Relaxed structures: amorphous Ta45Ti37Hf18 oxide

A learned potential made each cell by melting and quenching, and DFT then relaxed it at 0 K.

A cell of the glass, with its volume free (Hf6O69Ta14Ti11), relaxed in r2SCAN+rVV10:
100
Lattice="10.8424 0 0 0 10.8424 0 0 0 10.8424" pbc="T T T"
O 2.723 5.151 0.126
O 10.368 5.258 0.247
Ti 4.122 3.978 0.327
O 8.606 8.626 0.348
O 5.058 9.931 0.288
Hf 3.577 0.643 0.691
O 1.232 7.263 0.681
Ta 10.55 8.447 0.666
Hf 7.073 9.941 0.76
Ta 4.303 8.159 0.908
O 2.79 2.687 1.056
O 8.871 3.048 1.105
O 8.625 0.561 1.225
O 2.82 9.386 1.167
O 6.195 7.938 1.489
O 0.446 3.254 1.57
Ta 9.682 4.802 1.915
O 4.901 1.367 1.968
O 7.897 5.42 1.983
O 4.918 4.131 2.067
O 2.091 0.631 2.162
O 3.803 6.85 2.224
O 9.759 7.081 2.155
O 0.118 9.184 2.524
O 6.592 10.21 2.648
Ti 8.929 1.814 2.73
Ti 7.154 6.926 2.751
Hf 1.668 2.488 3.034
Ta 2.035 9.654 3.019
O 7.217 2.527 3.06
O 2.597 4.317 3.239
O 10.656 1.324 3.292
Ta 5.431 2.534 3.317
O 0.227 5.369 3.253
Ta 4.038 5.431 3.483
O 3.86 9.757 3.544
O 9.447 3.569 3.563
O 5.907 6.194 3.666
Ta 0.032 7.273 3.736
O 1.842 7.812 3.748
O 8.519 0.317 3.913
O 7.437 8.29 4.121
O 3.39 1.876 4.207
Ti 6.922 10.214 4.382
O 1.417 10.602 4.548
O 5.818 1.032 4.605
Ti 10.329 10.763 4.558
O 5.1 3.947 4.662
O 9.229 6.356 4.736
Ti 4.12 0.22 4.795
O 10.172 8.725 4.955
O 0.994 2.967 5.083
Hf 10.371 4.442 5.148
O 3.594 5.857 5.328
O 0.803 6.127 5.638
Ti 8.593 7.904 5.569
O 5.272 9.764 5.716
O 10.007 0.63 6.082
O 7.949 9.79 6.065
Ti 2.131 1.956 6.289
O 3.263 0.382 6.394
O 2.832 8.392 6.544
O 9.116 3.992 6.566
Hf 4.749 4.378 6.624
Ta 2.345 6.654 6.709
O 3.169 3.195 6.951
O 8.621 7.479 7.289
Ta 4.312 9.633 7.409
O 5.982 2.953 7.54
O 6.295 5.503 7.455
Ta 8.89 10.56 7.568
O 1.197 1.342 7.696
O 3.764 5.773 7.769
Hf 7.751 4.184 7.975
O 5.163 8.145 7.984
O 10.584 9.883 8.054
O 5.257 0.233 8.281
O 8.453 1.331 8.367
O 1.417 6.52 8.39
O 2.724 9.832 8.696
O 8.046 9.436 8.829
Ti 5.892 1.76 9.037
O 8.627 5.579 9.025
Ti 5.262 6.442 8.971
Ta 1.171 10.763 9.002
Ta 8.477 7.472 9.213
O 1.062 3.949 9.53
O 7.428 3.126 9.709
O 6.714 7.163 9.822
O 10.321 7.431 9.812
O 5.164 4.867 9.98
O 10.463 1.622 10.098
O 2.123 1.135 10.189
O 4.601 2.211 10.22
Ta 1.124 5.855 10.155
O 4.006 7.332 10.18
O 6.941 0.726 10.337
Ta 8.602 1.807 10.488
O 0.407 9.933 10.648
Ti 1.098 2.682 10.758

A cell of the glass, with its volume free (Hf5O69Ta14Ti12), relaxed in r2SCAN+rVV10:
100
Lattice="10.8059 0 0 0 10.8059 0 0 0 10.8059" pbc="T T T"
Ta 4.982 4.95 0.177
O 1.948 1.523 0.306
O 3.221 4.142 0.55
O 10.62 7.68 0.581
Ta 7.739 9.555 0.593
O 8.349 3.737 0.927
O 4.126 0.369 1.014
O 7.812 7.599 1.11
O 8.156 0.725 1.198
O 5.351 6.412 1.172
O 1.866 6.207 1.254
Ta 10.18 0.458 1.393
O 5.574 3.565 1.412
O 9.915 5.51 1.482
O 5.94 9.191 1.492
Ta 6.977 2.357 1.607
Ti 1.618 8.02 1.644
O 10.298 2.316 1.924
O 9.334 9.582 1.944
Ta 2.647 0.831 2.063
Ti 2.304 4.468 2.309
Ti 6.341 7.563 2.339
O 0.917 0.044 2.396
Hf 9.489 7.355 2.409
O 2.616 2.633 2.592
Ta 9.571 3.924 2.646
O 2.858 9.224 2.589
O 5.971 1.287 2.859
O 7.833 3.126 3.14
O 0.488 7.846 3.051
O 0.702 4.537 3.19
O 3.446 5.31 3.353
O 6.075 5.919 3.551
O 7.781 7.772 3.571
O 5.002 8.162 3.688
O 3.575 0.51 3.827
O 9.272 5.7 3.881
Ti 3.687 9.385 4.227
Ta 5.242 1.405 4.558
O 9.83 3.272 4.569
Ta 4.463 6.425 4.57
Ti 7.503 6.235 4.847
O 4.459 3.048 4.874
O 2.961 7.68 4.863
Hf 0.184 4.941 5.23
O 5.384 10.346 5.316
O 6.913 1.69 5.503
O 1.675 3.652 5.587
O 7.357 4.63 5.58
O 8.525 10.363 5.572
O 0.222 8.865 5.834
O 5.859 6.846 5.893
Hf 8.44 2.999 5.999
O 2.794 9.832 5.974
O 3.84 5.347 6.105
O 8.701 7.192 6.053
O 1.091 6.409 6.224
Ti 1.77 8.05 6.387
Ta 3.281 3.457 6.462
Ti 6.86 10.55 6.473
Ta 9.293 9.003 6.635
O 3.587 1.513 6.753
O 9.692 4.695 6.785
O 9.756 1.811 7.049
O 7.403 9.179 7.421
O 5.105 3.848 7.558
O 3.653 7.488 7.62
Ta 2.777 10.798 7.649
Hf 5.201 5.941 7.682
Ti 8.909 6.154 7.739
O 6.19 0.919 7.82
O 7.694 3.236 8.048
O 7.174 6.223 8.087
O 10.066 10.16 8.055
O 2.421 3.612 8.192
O 9.872 7.658 8.174
O 1.711 9.035 8.165
O 1.472 1.161 8.448
Ti 10.403 1.112 8.498
Ta 5.904 2.487 8.738
O 3.977 10.466 8.96
Ti 2.982 7.587 9.318
O 4.063 5.824 9.443
O 1.207 6.751 9.434
O 9.456 5.305 9.536
Hf 0.064 8.8 9.634
O 9.723 2.379 9.708
O 4.277 2.514 9.73
Ta 8.441 3.718 9.803
O 6.405 4.533 9.819
Ta 2.371 2.978 10.01
O 8.827 9.101 10.041
O 6.462 10.354 10.169
O 6.977 2.211 10.337
O 4.382 8.197 10.29
O 10.682 10.803 10.484
O 0.902 4.084 10.602
Ti 0.318 5.81 10.742
O 1.907 8.853 10.747
Ti 4.819 9.905 10.674

A cell of the glass, with its volume free (Hf6O69Ta14Ti11), relaxed in r2SCAN+rVV10:
100
Lattice="10.7893 0 0 0 10.7893 0 0 0 10.7893" pbc="T T T"
O 9.285 0.354 0.027
O 7.604 7.873 0.038
Ti 4.402 3.012 0.115
Ta 8.907 6.302 0.244
O 9.465 4.419 0.459
O 6.545 0.028 0.609
O 8.026 2.414 0.598
O 1.42 4.549 0.893
O 2.81 2.229 1.031
Ti 6.362 8.859 1.116
O 2.609 7.214 1.304
O 10.508 2.34 1.418
O 7.547 5.478 1.438
Ta 2.428 9.101 1.402
Ta 8.233 0.537 1.494
O 4.181 4.87 1.548
O 9.727 7.389 1.554
O 0.627 9.439 1.659
O 5.351 2.486 1.761
O 5.568 7.415 1.808
O 3.731 10.415 1.782
O 8.024 9.344 1.938
Ta 8.463 3.751 2.024
Ta 1.439 2.731 2.064
Ti 2.525 5.599 2.081
Ta 9.838 8.996 2.743
O 9.609 0.073 2.837
Hf 5.596 5.696 2.78
O 7.774 1.944 2.967
O 9.852 4.225 3.198
O 5.87 9.519 3.235
O 7.059 4.236 3.344
O 0.945 6.293 3.29
O 1.962 4.031 3.427
O 2.733 8.824 3.411
O 1.668 1.364 3.462
Ta 5.939 2.544 3.454
O 3.546 6.176 3.714
Hf 4.113 10.32 3.765
O 4.822 4.028 4.09
O 0.26 8.719 4.243
O 5.039 1.222 4.376
O 8.608 8.612 4.474
O 6.247 6.562 4.607
Hf 1.923 7.438 4.581
Ta 0.086 4.935 4.669
Hf 6.573 8.63 4.9
Ti 3.389 4.661 5.089
O 9.855 6.436 5.063
O 0.188 2.964 5.245
Ta 1.736 1.696 5.342
O 4.554 9.045 5.418
O 2.799 0.089 5.522
O 1.735 5.51 5.52
O 2.979 2.959 5.767
O 7.033 10.407 5.829
Ta 9.976 8.225 5.952
O 4.134 5.964 6.231
O 8.513 2.064 6.314
Ti 6.09 5.925 6.426
O 1.013 7.968 6.422
O 10.196 4.626 6.73
O 6.617 7.716 6.828
O 9.628 9.999 6.827
O 0.67 1.328 6.947
O 5.518 3.964 6.939
Ti 3.632 9.762 6.91
Ti 10.014 2.742 7.046
O 7.597 5.101 7.083
Ta 7.994 0.308 7.21
O 9.216 7.321 7.453
O 3.341 8.037 7.682
O 2.322 4.87 7.873
O 2.013 10.132 7.904
O 4.819 10.471 7.943
Ti 9.266 5.598 8.071
Ti 3.587 6.219 8.073
O 6.764 1.535 8.321
Ta 6.754 3.496 8.258
O 9.493 1.228 8.428
Ta 0.308 0.024 8.52
O 5.36 6.319 8.502
O 7.389 9.853 8.59
O 8.735 3.57 8.651
Hf 6.736 7.858 8.936
Ti 1.835 8.422 8.934
O 0.39 3.382 9.026
O 0.118 9.012 9.159
O 7.887 6.097 9.341
O 2.263 6.665 9.497
Ti 5.751 0.097 9.553
Ta 1.505 4.776 9.603
O 10.427 5.966 9.588
O 0.776 1.026 9.934
O 5.916 3.758 9.865
O 4.653 1.396 10.046
O 3.214 3.973 9.963
O 5.469 8.972 10.107
Hf 9.8 2.342 10.231
O 2.605 9.239 10.303

A cell of the glass, with its volume free (Hf5O69Ta14Ti12), relaxed in r2SCAN+rVV10:
100
Lattice="10.855 0 0 0 10.855 0 0 0 10.855" pbc="T T T"
O 8.225 0.806 0.037
O 4.951 0.609 0.205
Hf 0.291 6.62 0.215
O 9.101 6.59 0.206
O 1.61 8.125 0.432
O 0.191 10.411 0.361
O 0.151 4.475 0.742
Ti 3.545 5.939 0.669
O 4.342 7.527 0.741
Ta 7.727 7.924 0.836
O 6.355 2.884 0.856
Ti 4.587 9.339 0.92
O 6.453 9.486 0.883
Ta 6.626 1.019 0.968
O 2.369 1.155 1.026
O 4.89 4.794 1.219
O 10.365 1.823 1.389
O 8.371 4.175 1.559
O 9.073 8.812 1.681
Ta 0.945 0.515 1.923
Ta 9.987 3.575 2.107
O 2.378 5.678 2.133
O 7.172 6.696 2.142
O 0.038 7.031 2.253
Hf 6.541 4.624 2.494
O 4.334 9.644 2.627
O 6.725 0.683 2.786
O 1.868 10.226 3.174
Ti 10.153 8.531 3.256
O 10.135 10.516 3.384
O 10.564 4.802 3.496
O 0.98 1.718 3.55
Ta 1.31 6.146 3.585
O 5.826 3.224 3.66
O 5.54 6.023 3.748
O 6.626 8.84 3.716
O 9.167 2.649 3.801
Ti 5.617 10.358 3.79
O 4.09 1.043 3.973
O 7.922 5.133 4.134
Ti 7.198 7.212 4.162
O 8.996 7.798 4.308
O 0.833 7.893 4.36
O 3.018 6.868 4.54
Ta 2.35 0.486 4.678
Ta 10.08 1.078 4.71
Ti 4.653 2.681 4.898
O 1.514 4.923 5.037
Ta 9.196 4.321 5.246
O 4.068 4.388 5.303
Ta 4.667 6.171 5.416
O 5.459 10.381 5.557
O 0.66 0.412 5.719
O 2.739 2.185 5.658
O 8.772 0.321 5.839
O 10.566 2.883 5.778
O 6.493 7.035 5.833
O 2.883 9.959 5.901
Ti 1.476 3.471 6.065
Hf 2.087 8.047 6.057
O 5.669 2.289 6.325
O 9.957 5.733 6.26
O 4.144 7.84 6.5
O 8.008 3.697 6.568
O 0.281 8.236 6.829
O 4.973 5.617 7.346
O 2.272 6.361 7.274
Hf 4.66 9.742 7.259
O 8.729 8.456 7.364
Ti 8.426 10.423 7.478
O 6.682 9.663 7.643
Ta 10.044 7.061 7.717
Ta 6.791 2.745 7.772
O 1.487 3.864 7.753
O 7.54 1.145 8.143
O 8.144 6.274 8.217
Ti 7.001 7.88 8.252
O 4.178 0.459 8.374
Ta 3.787 6.654 8.351
O 2.613 8.606 8.386
O 5.152 8.065 8.729
O 9.721 10.645 8.726
O 5.324 3.057 8.99
O 10.381 5.464 9.136
O 1.601 0.312 9.253
O 7.649 3.721 9.366
O 0.001 7.943 9.377
O 10.501 2.435 9.652
Hf 1.057 3.875 9.655
Ti 8.473 5.308 9.735
O 4.334 5.438 9.78
O 7.666 8.364 9.791
Ta 1.465 9.268 9.788
Ta 3.261 1.004 9.947
O 2.716 2.809 9.975
Ti 9.956 0.844 10.22
Ti 5.783 4.238 10.333
O 2.004 5.718 10.255
O 6.819 5.792 10.502
O 3.179 9.887 10.629

A cell of the glass, with its volume free (Hf6O69Ta14Ti11), relaxed in r2SCAN+rVV10:
100
Lattice="10.9212 0 0 0 10.9212 0 0 0 10.9212" pbc="T T T"
O 3.426 2.916 0.023
Ti 2.798 4.679 0.075
O 7.01 5.851 0.234
O 0.864 7.283 0.198
O 3.363 0.534 0.445
Ta 10.38 10.641 0.538
O 5.817 10.756 0.453
Ta 5.454 6.99 0.567
Ta 4.97 1.776 0.654
Hf 10.348 2.983 0.685
O 8.954 4.459 0.664
O 1.093 4.2 0.934
O 0.647 1.282 1.094
O 6.734 8.495 1.331
O 4.183 8.186 1.39
O 9.243 7.486 1.527
O 5.626 3.32 1.55
O 0.728 9.636 1.581
Hf 7.14 4.536 1.796
O 9 10.323 1.763
Ta 0.195 7.478 1.935
O 8.178 2.56 2.013
O 2.896 5.397 2.171
Hf 5.157 9.838 2.229
O 5.55 6.065 2.331
Ti 8.222 8.739 2.39
O 4.813 1.033 2.546
O 10.601 3.226 2.82
O 2.508 2.746 2.934
Ta 1.455 4.39 2.878
O 0.171 5.857 2.867
O 2.05 7.811 2.881
Ti 3.872 7.018 3.098
O 3.2 10.175 3.063
O 6.84 10.067 3.433
O 10.527 8.692 3.507
O 8.084 4.734 3.613
Ta 1.326 9.522 3.618
Ta 3.118 1.139 3.658
Ta 8.89 2.708 3.696
O 4.991 8.398 3.841
O 7.781 7.663 3.925
O 1.343 0.463 4.164
O 9.461 1.013 4.407
O 7.132 2.379 4.599
O 3.581 6.37 4.705
O 1.465 4.566 4.863
O 4.62 4.001 5.029
Ti 7.922 6.116 4.987
Ta 6.5 9.131 5.082
O 3.808 1.422 5.317
O 1.684 8.78 5.323
O 9.846 3.263 5.502
O 9.581 6.139 5.611
Ta 6.119 3.281 5.854
Ti 10.818 4.808 5.9
O 8.159 9.67 5.877
O 6.5 7.282 5.986
O 5.363 10.279 6.023
O 7.207 4.741 6.134
Ta 3.334 5.053 6.13
Ta 9.875 1.287 6.251
O 1.971 6.357 6.813
O 2.753 3.503 7.016
Ta 2.308 8.207 6.998
O 2.556 10.365 7.119
Hf 4.263 0.657 7.176
O 8.367 1.507 7.245
O 0.559 1.833 7.175
O 10.376 10.579 7.209
O 5.631 2.191 7.311
O 4.67 5.578 7.322
O 4.091 8.118 7.442
O 0.142 4.433 7.573
Ti 8.602 9.512 7.669
Ta 5.804 7.154 7.83
Ti 1.175 0.198 8.037
O 9.523 8.111 8.003
O 6.835 8.826 7.974
Ti 1.452 3.394 8.356
O 7.071 6.04 8.541
O 1.234 8.579 8.476
O 2.562 1.482 8.665
O 4.984 10.699 8.82
O 8.635 3.53 9.008
O 7.86 10.602 9.195
Hf 7.914 1.745 9.285
O 2.175 4.785 9.353
O 10.174 6.127 9.477
Ti 10.808 7.792 9.525
Ti 6.191 9.818 9.677
Hf 8.472 5.292 9.758
O 5.524 7.987 9.778
O 0.875 10.907 9.837
O 0.621 2.729 9.898
O 6.2 2.106 10.172
O 9.93 9.176 10.349
Ti 2.001 1.362 10.593
O 9.337 1.359 10.691
O 4.226 5.79 10.737

A cell of the glass, with its volume free (Hf5O69Ta14Ti12), relaxed in r2SCAN+rVV10:
100
Lattice="10.9953 0 0 0 10.9953 0 0 0 10.9953" pbc="T T T"
O 0.779 4.313 0.17
O 6.992 5.82 0.247
O 1.189 1.44 0.445
O 5.973 3.193 0.449
O 9.561 9.148 0.364
Ti 4.548 9.743 0.495
Ta 7.791 9.676 0.533
Ti 7.555 4.197 0.829
O 9.453 4.618 0.906
O 5.374 0.221 0.983
O 10.866 6.945 1.103
O 5.92 8.666 1.134
O 3.017 9.479 1.441
Hf 4.667 2.033 1.602
O 3.017 3.159 1.637
Ta 0.181 5.257 1.996
Ti 0.307 1.766 2.068
O 9.518 1.468 2.242
O 7.74 9.813 2.356
O 1.948 5.782 2.468
O 7.427 3.921 2.605
O 0.43 3.451 2.653
O 3.545 0.747 2.812
O 7.655 7.165 2.761
Ta 2.222 10.156 3.055
O 0.932 0.556 3.228
O 4.97 4.94 3.174
Ta 6.227 8.515 3.156
O 4.653 7.541 3.413
O 1.006 8.806 3.42
O 9.976 5.63 3.467
O 5.342 2.221 3.592
Ti 3.351 6.022 3.652
O 5.69 10.196 3.883
Ti 9.028 1.474 4.036
Ti 6.193 3.987 3.95
Ta 8.618 6.683 4.282
Ta 4.535 0.584 4.511
O 3.215 10.02 4.611
O 9.857 8.025 4.706
O 7.659 2.434 4.785
O 3.098 4.733 4.852
O 7.144 5.431 4.943
O 2.131 7.013 4.912
O 7.063 8.173 4.949
O 9.085 0.001 4.966
O 10.283 2.429 5.003
Ti 0.613 8.274 5.18
O 3.194 1.321 5.686
O 5.84 0.932 5.983
Hf 1.675 5.379 6.099
O 5.931 3.786 6.243
O 10.629 4.868 6.217
O 0.449 9.714 6.229
O 8.63 6.568 6.39
O 1.398 3.317 6.518
Ta 6.991 2.215 6.616
Ti 10.435 2.997 6.641
Ti 6.679 8.754 6.653
O 0.446 7.068 6.799
Hf 9.808 10.684 6.836
O 5.09 9.621 6.929
O 8.394 3.905 7.039
Ta 7.093 5.28 6.978
O 8.146 9.567 7.202
O 8.779 1.536 7.298
Ta 2.432 1.91 7.292
O 0.304 1.303 7.364
O 6.318 7.138 7.533
Ta 10.003 6.164 7.692
O 2.664 5.454 7.769
O 4.033 2.617 7.93
Ti 3.692 9.697 8.103
O 2.397 0.094 8.187
O 3.036 8.048 8.163
O 6.681 1.973 8.597
O 5.975 4.891 8.639
O 10.555 4.594 8.694
O 8.232 5.949 8.697
O 9.803 10.898 8.94
O 10.303 7.5 9.103
O 1.706 2.43 9.17
Ta 3.122 6.455 9.276
Ti 8.505 1.408 9.369
Hf 0.675 0.596 9.502
Hf 5.209 3.17 9.457
Ta 6.671 6.744 9.643
O 4.483 9.863 9.683
O 10.208 2.041 10
O 4.803 7.018 9.959
O 7.328 8.439 10.018
O 3.522 4.557 10.097
O 8.231 3.304 10.176
Ti 10.05 3.86 10.279
O 1.751 7.025 10.342
O 1.02 9.763 10.322
O 3.927 1.975 10.574
Ta 0.099 8.155 10.647
O 7.819 0.386 10.69
Ta 2.372 3.175 10.865
